Relaxed structures: F-43m LiAlGe(100) on Fd-3m Si(100)

4 cells of LiAlGe(100) on 5 of Si(100), with [01-1] along [01-3]; the film is strained by +2.0% and +2.0% in the plane and −0.9% along its normal. The learned potential PET-MAD placed the film on the substrate, for up to three pairs of terminations. DFT then relaxed up to 6 Å on each side of the interface, with the rest of the substrate held and the rest of the film rigid, and the same atoms of each slab alone.

The interface (32 Al, 32 Ge, 10 H, 32 Li and 85 Si atoms), relaxed in r2SCAN+rVV10:
191
Lattice="3.8403 7.6806 0 -7.6806 3.8403 0 0 0 61.44" pbc="T T F"
H -1.918 1.659 6.736
H -5.758 5.5 6.736
H -1.918 5.5 6.736
H 1.923 5.5 6.736
H -1.918 9.34 6.736
H -5.766 3.691 7.886
H -1.926 3.691 7.886
H -5.766 7.531 7.886
H -1.926 7.531 7.886
H 1.915 7.531 7.886
Si -1.92 2.223 8.11
Si -5.761 6.063 8.11
Si -1.92 6.063 8.11
Si 1.92 6.063 8.11
Si -1.92 9.904 8.11
Si -0.001 1.895 9.401
Si -3.842 5.736 9.401
Si -0.001 5.736 9.401
Si -3.842 9.576 9.401
Si -0.001 9.576 9.401
Si -3.84 3.818 10.758
Si 0 3.818 10.758
Si -3.84 7.658 10.758
Si 0 7.658 10.758
Si -3.84 11.498 10.758
Si -5.761 3.842 12.114
Si -1.921 3.842 12.114
Si 1.92 3.842 12.114
Si -1.921 7.683 12.114
Si 1.92 7.683 12.114
Si -1.92 1.92 13.468
Si -5.76 5.76 13.468
Si -1.92 5.76 13.468
Si 1.92 5.76 13.468
Si -1.92 9.601 13.468
Si -3.84 1.92 14.826
Si 0 1.92 14.826
Si -3.84 5.76 14.826
Si 0 5.76 14.826
Si -3.84 9.601 14.826
Si 0 0 16.184
Si -3.84 3.84 16.184
Si 0 3.84 16.184
Si -3.84 7.681 16.184
Si 0 7.681 16.184
Si -5.76 3.84 17.542
Si -1.92 3.84 17.542
Si 1.92 3.84 17.542
Si -1.92 7.681 17.542
Si 1.92 7.681 17.542
Si -1.92 1.92 18.899
Si -5.76 5.76 18.899
Si -1.92 5.76 18.899
Si 1.92 5.76 18.899
Si -1.92 9.601 18.899
Si -3.84 1.92 20.257
Si 0 1.92 20.257
Si -3.84 5.76 20.257
Si 0 5.76 20.257
Si -3.84 9.601 20.257
Si 0 0 21.615
Si -3.84 3.84 21.615
Si 0 3.84 21.615
Si -3.84 7.681 21.615
Si 0 7.681 21.615
Si -5.76 3.84 22.973
Si -1.92 3.84 22.973
Si 1.92 3.84 22.973
Si -1.92 7.681 22.973
Si 1.92 7.681 22.973
Si -1.92 1.92 24.33
Si -5.76 5.76 24.33
Si -1.92 5.76 24.33
Si 1.92 5.76 24.33
Si -1.92 9.601 24.33
Si 0.004 1.935 25.697
Si 0.002 5.638 25.686
Si -3.838 5.779 25.665
Si -0.019 9.585 25.674
Si -3.826 9.682 25.719
Si -0.012 7.584 26.919
Si -3.866 3.855 27.004
Si -3.838 7.721 26.988
Si 0.027 0.107 27.14
Si -0.035 3.754 27.175
Si -1.887 7.573 28.294
Si 1.827 7.71 28.338
Si -5.696 7.692 28.421
Si -2.057 3.748 28.5
Si -5.672 3.934 28.518
Si -1.516 9.5 29.539
Si -2.914 1.825 29.726
Si -2.422 5.702 29.734
Si 2.065 5.826 29.676
Si -4.902 5.953 29.847
Li -0.484 0.709 30.622
Al -3.556 9.237 31.002
Al 0.339 6.653 31.164
Li -4.278 3.852 31.411
Ge -1.464 5.228 32.037
Ge -4.872 7.162 32.035
Ge 0.876 8.947 32.142
Ge -6.768 3.444 32.388
Al 0.744 4.209 33.387
Li -2.092 3.25 33.577
Li -5.881 5.341 33.69
Al -3.13 6.218 33.654
Li -0.384 7.128 33.662
Al 2.805 8.124 33.687
Li -3.989 9.158 33.709
Al -1.146 10.016 33.699
Ge 1.659 6.187 35.033
Ge -0.193 2.415 35.114
Ge -3.999 4.26 35.148
Ge -2.126 8.112 35.168
Al -2.118 3.324 36.604
Li 0.762 4.284 36.604
Al -5.958 5.244 36.604
Li -3.078 6.204 36.604
Al -0.198 7.164 36.604
Li 2.682 8.124 36.604
Al -4.038 9.084 36.604
Li -1.158 10.044 36.604
Ge -1.158 5.244 38.079
Ge -4.998 7.164 38.079
Ge 0.762 9.084 38.079
Ge -3.078 11.005 38.079
Li -2.118 3.324 39.553
Al 0.762 4.284 39.553
Li -5.958 5.244 39.553
Al -3.078 6.204 39.553
Li -0.198 7.164 39.553
Al 2.682 8.124 39.553
Li -4.038 9.084 39.553
Al -1.158 10.044 39.553
Ge -0.198 2.364 41.028
Ge -4.038 4.284 41.028
Ge 1.722 6.204 41.028
Ge -2.118 8.124 41.028
Al -2.118 3.324 42.503
Li 0.762 4.284 42.503
Al -5.958 5.244 42.503
Li -3.078 6.204 42.503
Al -0.198 7.164 42.503
Li 2.682 8.124 42.503
Al -4.038 9.084 42.503
Li -1.158 10.044 42.503
Ge -1.158 5.244 43.978
Ge -4.998 7.164 43.978
Ge 0.762 9.084 43.978
Ge -3.078 11.005 43.978
Li -2.118 3.324 45.453
Al 0.762 4.284 45.453
Li -5.958 5.244 45.453
Al -3.078 6.204 45.453
Li -0.198 7.164 45.453
Al 2.682 8.124 45.453
Li -4.038 9.084 45.453
Al -1.158 10.044 45.453
Ge -0.198 2.364 46.927
Ge -4.038 4.284 46.927
Ge 1.722 6.204 46.927
Ge -2.118 8.124 46.927
Al -2.118 3.324 48.402
Li 0.762 4.284 48.402
Al -5.958 5.244 48.402
Li -3.078 6.204 48.402
Al -0.198 7.164 48.402
Li 2.682 8.124 48.402
Al -4.038 9.084 48.402
Li -1.158 10.044 48.402
Ge -1.161 5.244 49.799
Ge -5.001 7.163 49.798
Ge 0.758 9.087 49.938
Ge -3.083 11.006 49.938
Al 0.755 4.278 51.17
Al -3.084 6.201 51.172
Li -2.174 3.246 51.374
Li -6.01 5.166 51.371
Li -0.166 7.251 51.368
Li -4.01 9.17 51.366
Al 2.676 8.128 51.578
Al -1.168 10.046 51.579
Al -1.166 5.249 52.819
Al -5.007 7.167 52.818
Ge -0.079 2.626 52.99
Ge -3.92 4.55 52.992
Ge 1.582 5.938 52.99
Ge -2.261 7.861 52.988
Li 0.741 4.274 54.769
Li -3.093 6.199 54.769

The strained slab of F-43m LiAlGe(100) alone (32 Al, 32 Ge and 32 Li atoms), relaxed in r2SCAN+rVV10:
96
Lattice="3.8403 7.6806 0 -7.6806 3.8403 0 0 0 38.4" pbc="T T F"
Al 0.568 6.778 7.443
Al -4.773 9.448 7.441
Li -4.03 4.265 7.625
Li -0.208 2.363 7.67
Ge -1.161 5.199 8.28
Ge -4.995 7.119 8.281
Ge 0.792 9.108 8.28
Ge -3.043 11.025 8.281
Al 0.792 4.301 9.745
Al -3.043 6.228 9.732
Al 2.681 8.079 9.744
Al -1.162 9.992 9.734
Li -2.075 3.3 9.777
Li -5.974 5.249 9.772
Li -0.239 7.182 9.923
Li -3.966 9.045 9.924
Ge -0.185 2.349 11.311
Ge -4.026 4.27 11.276
Ge 1.735 6.189 11.342
Ge -2.105 8.109 11.335
Al -2.106 3.308 12.764
Li 0.774 4.268 12.764
Al -5.946 5.228 12.764
Li -3.066 6.188 12.764
Al -0.186 7.148 12.764
Li 2.694 8.108 12.764
Al -4.026 9.068 12.764
Li -1.146 10.028 12.764
Ge -1.146 5.228 14.239
Ge -4.986 7.148 14.239
Ge 0.774 9.068 14.239
Ge -3.066 10.989 14.239
Li -2.106 3.308 15.714
Al 0.774 4.268 15.714
Li -5.946 5.228 15.714
Al -3.066 6.188 15.714
Li -0.186 7.148 15.714
Al 2.694 8.108 15.714
Li -4.026 9.068 15.714
Al -1.146 10.028 15.714
Ge -0.186 2.348 17.189
Ge -4.026 4.268 17.189
Ge 1.734 6.188 17.189
Ge -2.106 8.108 17.189
Al -2.106 3.308 18.663
Li 0.774 4.268 18.663
Al -5.946 5.228 18.663
Li -3.066 6.188 18.663
Al -0.186 7.148 18.663
Li 2.694 8.108 18.663
Al -4.026 9.068 18.663
Li -1.146 10.028 18.663
Ge -1.146 5.228 20.138
Ge -4.986 7.148 20.138
Ge 0.774 9.068 20.138
Ge -3.066 10.989 20.138
Li -2.106 3.308 21.613
Al 0.774 4.268 21.613
Li -5.946 5.228 21.613
Al -3.066 6.188 21.613
Li -0.186 7.148 21.613
Al 2.694 8.108 21.613
Li -4.026 9.068 21.613
Al -1.146 10.028 21.613
Ge -0.186 2.348 23.087
Ge -4.026 4.268 23.087
Ge 1.734 6.188 23.087
Ge -2.106 8.108 23.087
Al -2.106 3.308 24.562
Li 0.774 4.268 24.562
Al -5.946 5.228 24.562
Li -3.066 6.188 24.562
Al -0.186 7.148 24.562
Li 2.694 8.108 24.562
Al -4.026 9.068 24.562
Li -1.146 10.028 24.562
Ge -1.149 5.228 25.959
Ge -4.989 7.147 25.959
Ge 0.77 9.071 26.098
Ge -3.071 10.99 26.098
Al 0.767 4.262 27.33
Al -3.072 6.185 27.332
Li -2.162 3.23 27.534
Li -5.998 5.15 27.532
Li -0.154 7.235 27.529
Li -3.998 9.154 27.526
Al 2.688 8.112 27.738
Al -1.156 10.03 27.739
Al -1.154 5.233 28.979
Al -4.995 7.151 28.978
Ge -2.249 7.845 29.148
Ge -0.067 2.61 29.151
Ge -3.908 4.534 29.153
Ge 1.594 5.922 29.15
Li 0.753 4.258 30.929
Li -3.081 6.183 30.929
